Relaxed point defects in Ba3Cd4Ag4 (Immm)

Each is one defect in a periodic cell, named by the atoms that it adds and removes. Nearby atoms may have rearranged, and its site needn't be the most stable one. Unless it was free, the lattice is the bulk crystal's, which may come from another functional.

One Ba vacancy (Ag20Ba14Cd20), relaxed in r2SCAN:
54
Lattice="9.6188 8.0643 0 2.4047 12.0965 -7.9765 2.4047 12.0965 7.9765" pbc="T T T"
Ba 2.424 12.109 -7.937
Ba 7.195 16.085 -5.844
Cd 9.58 18.64 -5.272
Cd 4.827 10.577 -4.98
Cd 4.792 13.616 -4.98
Ag 2.412 12.071 -4.486
Ag 7.206 12.122 -4.486
Ag 7.208 20.214 -4.542
Ag 9.619 16.129 -3.494
Ag 4.813 16.325 -3.449
Cd 2.346 6.562 -2.698
Cd 2.659 9.754 -2.705
Cd 6.94 9.76 -2.738
Cd 6.959 14.44 -2.705
Cd 7.273 17.631 -2.698
Cd 12.298 22.497 -2.738
Cd 7.146 22.682 -2.724
Cd 11.924 25.633 -2.646
Ba 9.6 12.052 -2.147
Ba 4.786 20.091 -2.136
Ba 9.637 20.205 -2.147
Ba 9.619 16.129 -0.06
Ag 2.421 2.57 0.02
Ag 2.401 5.468 -0.026
Ba 4.8 8.123 -0.03
Ag 2.352 10.668 -0.012
Ag 7.245 10.658 -0.039
Ag 7.267 13.525 -0.012
Ba 4.818 16.07 -0.03
Ag 7.218 18.725 -0.026
Ag 7.198 21.623 0.02
Ag 11.993 21.599 -0.039
Ba 9.599 24.18 0.04
Ag 12.011 26.778 0.014
Ag 12.036 29.673 0.014
Ba 4.809 12.097 1.983
Ba 9.656 12.093 2.13
Ba 4.828 20.204 2.132
Ba 9.581 20.164 2.13
Cd 2.437 6.598 2.629
Cd 7.182 17.595 2.629
Cd 2.386 9.637 2.726
Cd 7.232 9.583 2.658
Cd 7.233 14.556 2.726
Cd 12.005 22.674 2.658
Cd 12.063 25.713 2.704
Ag 4.816 16.076 3.435
Ag 9.619 16.129 3.395
Ag 7.221 11.97 4.492
Ag 7.211 19.964 4.528
Ag 12.017 20.287 4.492
Cd 4.878 13.608 5.252
Cd 9.718 18.72 5.331
Ba 7.238 16.199 5.841
